Relaxed surfaces of Ta3ReOsLu2Ru8Sn5 (Pmm2)

Miller indices refer to the conventional cell with roughly a = 4.5 Å, b = 4.5 Å, c = 16.1 Å. A slab's termination, or an adsorbate's site, needn't be the most stable one. Unless it was free, the lattice is the bulk crystal's, which may come from another functional.

A (001) slab (2 Lu, 1 Os, 1 Re, 8 Ru, 5 Sn and 3 Ta atoms), relaxed in r2SCAN with the first 10 atoms held:
20
Lattice="4.5415 0 0 0 4.5441 0 0 0 31.2069" pbc="T T F"
Os 2.271 0 12.337
Re 0 2.272 12.327
Lu 0 0 14.039
Ta 2.271 2.272 13.993
Ru 2.271 0 15.561
Ru 0 2.272 15.568
Sn 0 0 17.174
Sn 2.271 2.272 17.187
Ru 2.271 0 18.69
Ru 0 2.272 18.695
Sn 0 0 7.788
Ru 0 2.272 9.324
Ru 2.271 0 9.351
Ta 2.271 2.272 10.695
Ta 0 0 10.81
Lu 2.271 2.272 20.373
Sn 0 0 20.608
Ru 2.271 0 22.028
Ru 0 2.272 22.029
Sn 2.271 2.272 23.443

A (001) slab (2 Lu, 1 Os, 1 Re, 8 Ru, 5 Sn and 3 Ta atoms), relaxed in r2SCAN with the first 8 atoms held:
20
Lattice="4.5415 0 0 0 4.5441 0 0 0 29.5856" pbc="T T F"
Lu 0 0 12.402
Ta 2.271 2.272 12.356
Ru 2.271 0 13.924
Ru 0 2.272 13.931
Sn 0 0 15.537
Sn 2.271 2.272 15.55
Ru 2.271 0 17.053
Ru 0 2.272 17.058
Ru 0 2.272 7.829
Ru 2.271 0 7.857
Ta 0 0 9.137
Ta 2.271 2.272 9.121
Re 0 2.272 10.741
Os 2.271 0 10.755
Lu 2.271 2.272 18.747
Sn 0 0 18.861
Ru 2.271 0 20.46
Ru 0 2.272 20.461
Sn 2.271 2.272 21.885
Sn 0 0 22.336

A (010) slab (6 Lu, 3 Os, 3 Re, 24 Ru, 15 Sn and 9 Ta atoms), relaxed in r2SCAN with the first 20 atoms held:
60
Lattice="4.5415 0 0 0 15.9823 0 0 0 26.6002" pbc="T T F"
Ru 2.271 1.497 12.164
Sn 0 3.164 12.164
Ru 2.271 4.648 12.164
Sn 0 6.383 12.164
Ru 2.271 8.076 12.164
Sn 0 9.592 12.164
Ru 2.271 11.205 12.164
Lu 0 12.727 12.164
Os 2.271 14.429 12.164
Ta 0 15.962 12.164
Ru 0 1.527 14.436
Sn 2.271 3.179 14.436
Ru 0 4.655 14.436
Lu 2.271 6.376 14.436
Ru 0 8.071 14.436
Sn 2.271 9.579 14.436
Ru 0 11.198 14.436
Ta 2.271 12.773 14.436
Re 0 14.439 14.436
Ta 2.271 15.969 14.436
Sn 0 3.086 7.326
Lu 0 12.771 7.324
Sn 0 9.594 7.414
Sn 0 6.338 7.624
Ru 2.271 4.661 7.669
Ru 2.271 8.016 7.675
Ta 0 0.029 7.766
Ru 2.271 11.103 7.795
Os 2.271 14.517 7.832
Ru 2.271 1.552 7.86
Ta 2.271 12.749 9.771
Sn 2.271 3.216 9.872
Ru 0 4.639 9.914
Lu 2.271 6.369 9.872
Ru 0 8.084 9.91
Sn 2.271 9.552 9.881
Ru 0 11.248 9.855
Re 0 14.429 9.906
Ta 2.271 15.979 9.908
Ru 0 1.514 9.957
Ru 2.271 1.467 16.665
Sn 0 3.149 16.681
Ru 2.271 4.655 16.737
Ru 2.271 8.098 16.744
Sn 0 9.628 16.711
Ru 2.271 11.239 16.697
Lu 0 12.736 16.697
Os 2.271 14.423 16.701
Ta 0 15.961 16.734
Sn 0 6.391 16.766
Ru 0 1.509 18.773
Ru 0 4.586 18.809
Ru 0 8.185 18.837
Ru 0 11.251 18.9
Ta 2.271 12.803 18.912
Re 0 14.433 18.861
Ta 2.271 15.977 18.925
Lu 2.271 6.383 19.095
Sn 2.271 3.112 19.274
Sn 2.271 9.668 19.305

A (100) slab (6 Lu, 3 Os, 3 Re, 24 Ru, 15 Sn and 9 Ta atoms), relaxed in r2SCAN with the first 20 atoms held:
60
Lattice="4.5441 0 0 0 15.9823 0 0 0 26.5938" pbc="T T F"
Ta 0 0.021 12.162
Re 2.272 1.544 12.162
Lu 0 3.256 12.162
Ru 2.272 4.784 12.162
Sn 0 6.39 12.162
Ru 2.272 7.911 12.162
Sn 0 9.6 12.162
Ru 2.272 11.327 12.162
Sn 0 12.819 12.162
Ru 2.272 14.455 12.162
Ta 2.272 0.014 14.432
Os 0 1.554 14.432
Ta 2.272 3.209 14.432
Ru 0 4.777 14.432
Sn 2.272 6.403 14.432
Ru 0 7.906 14.432
Lu 2.272 9.606 14.432
Ru 0 11.334 14.432
Sn 2.272 12.803 14.432
Ru 0 14.486 14.432
Lu 0 3.218 7.343
Sn 0 12.872 7.317
Sn 0 6.388 7.421
Sn 0 9.641 7.617
Ru 2.272 7.967 7.675
Ru 2.272 11.304 7.671
Re 2.272 1.45 7.808
Ru 2.272 4.873 7.803
Ta 0 15.92 7.771
Ru 2.272 14.394 7.85
Ta 2.272 3.221 9.774
Ta 2.272 0.007 9.893
Os 0 1.562 9.904
Ru 0 4.723 9.854
Sn 2.272 6.426 9.883
Ru 0 7.889 9.906
Lu 2.272 9.609 9.871
Ru 0 11.344 9.911
Sn 2.272 12.76 9.875
Ru 0 14.488 9.959
Ta 0 0.019 16.73
Re 2.272 1.554 16.688
Lu 0 3.252 16.692
Ru 2.272 4.754 16.704
Sn 0 6.356 16.714
Ru 2.272 7.89 16.74
Ru 2.272 11.328 16.731
Sn 0 12.84 16.679
Ru 2.272 14.491 16.664
Sn 0 9.597 16.763
Os 0 1.56 18.812
Ru 0 7.804 18.838
Ru 0 11.407 18.807
Ru 0 14.489 18.767
Ta 2.272 0.016 18.913
Ta 2.272 3.185 18.907
Ru 0 4.727 18.9
Lu 2.272 9.609 19.093
Sn 2.272 6.322 19.304
Sn 2.272 12.878 19.277

A (115) slab (10 Lu, 5 Os, 5 Re, 40 Ru, 25 Sn and 15 Ta atoms), relaxed in r2SCAN with the first 20 atoms held:
100
Lattice="6.4245 0 0 3.2032 22.6583 0 0 0 24.4675" pbc="T T F"
Lu 3.216 2.222 12.224
Sn 6.428 2.217 12.219
Sn 3.214 6.765 12.235
Sn 6.426 6.754 12.224
Ta 3.212 11.283 12.221
Ta 6.425 11.288 12.227
Re 4.817 13.501 12.173
Os 8.03 13.508 12.18
Ta 6.423 15.814 12.221
Ru 4.816 18.058 12.199
Ru 8.028 18.063 12.204
Sn 3.209 20.344 12.219
Sn 6.421 20.335 12.21
Ru 4.814 22.546 12.155
Ru 8.026 22.542 12.152
Ru 1.609 4.579 12.316
Ru 4.821 4.574 12.311
Ru 1.607 9.058 12.263
Ru 4.819 9.079 12.284
Lu 3.21 15.847 12.254
Lu 3.187 20.391 7.306
Sn 3.213 2.235 7.473
Sn 3.22 11.313 7.526
Sn 6.418 11.403 7.453
Sn 6.425 2.243 7.559
Sn 6.427 6.726 7.611
Lu 3.213 6.824 7.604
Ta 3.202 15.838 7.715
Ru 1.623 4.461 7.771
Ru 4.804 4.464 7.774
Ta 6.435 15.833 7.767
Re 4.806 17.917 7.757
Os 8.017 17.937 7.803
Ru 4.915 22.576 7.808
Ru 7.919 22.578 7.81
Ru 1.495 9.183 7.893
Ru 4.933 9.172 7.887
Ru 4.815 13.643 7.897
Ru 8.04 13.618 7.877
Ta 6.411 20.4 7.886
Ru 1.586 2.187 9.935
Ru 4.844 2.187 9.935
Sn 3.213 4.477 9.94
Sn 3.212 9.052 9.911
Ta 3.217 13.532 9.939
Ta 6.423 13.51 9.938
Os 4.824 15.773 9.948
Re 8.024 15.767 9.942
Ta 3.211 18.117 9.854
Ru 4.779 20.356 9.904
Ru 8.061 20.363 9.906
Sn 3.207 22.621 9.875
Sn 3.214 0.039 9.984
Lu 6.427 4.508 9.957
Ru 1.626 6.859 10.037
Ru 4.801 6.866 10.045
Sn 6.425 9.06 10.024
Lu 6.419 18.113 10.005
Ru 1.613 11.326 10.069
Ru 4.808 11.304 10.05
Ru 4.82 15.805 14.441
Ru 8.028 15.799 14.437
Sn 3.211 18.044 14.441
Ru 4.834 20.253 14.421
Ru 8.01 20.256 14.426
Ru 1.606 2.269 14.543
Ru 4.829 2.271 14.544
Sn 3.219 4.422 14.479
Sn 6.43 4.448 14.509
Ru 1.621 6.788 14.49
Ru 4.813 6.787 14.488
Ta 6.427 8.985 14.476
Ta 3.222 9.057 14.549
Re 1.623 11.241 14.452
Os 4.806 11.247 14.459
Lu 6.428 13.602 14.512
Sn 6.423 18.046 14.527
Lu 3.208 22.603 14.504
Sn 6.422 22.621 14.512
Ta 3.217 13.523 14.57
Ru 1.651 4.678 16.616
Ru 4.795 4.676 16.618
Os 1.547 8.928 16.552
Re 4.906 8.919 16.584
Ta 6.436 11.216 16.62
Ru 4.831 13.421 16.619
Ru 8.027 13.433 16.628
Ru 8.127 17.937 16.578
Ru 4.718 17.951 16.582
Ru 1.639 0.017 16.686
Ru 4.798 0.018 16.688
Ta 6.43 6.705 16.676
Ta 3.228 6.766 16.676
Lu 6.423 20.29 16.841
Sn 3.209 20.391 16.834
Sn 6.432 2.216 16.882
Sn 3.219 15.678 16.94
Sn 6.418 15.774 16.888
Sn 3.216 2.283 16.979
Lu 3.208 11.225 17.146
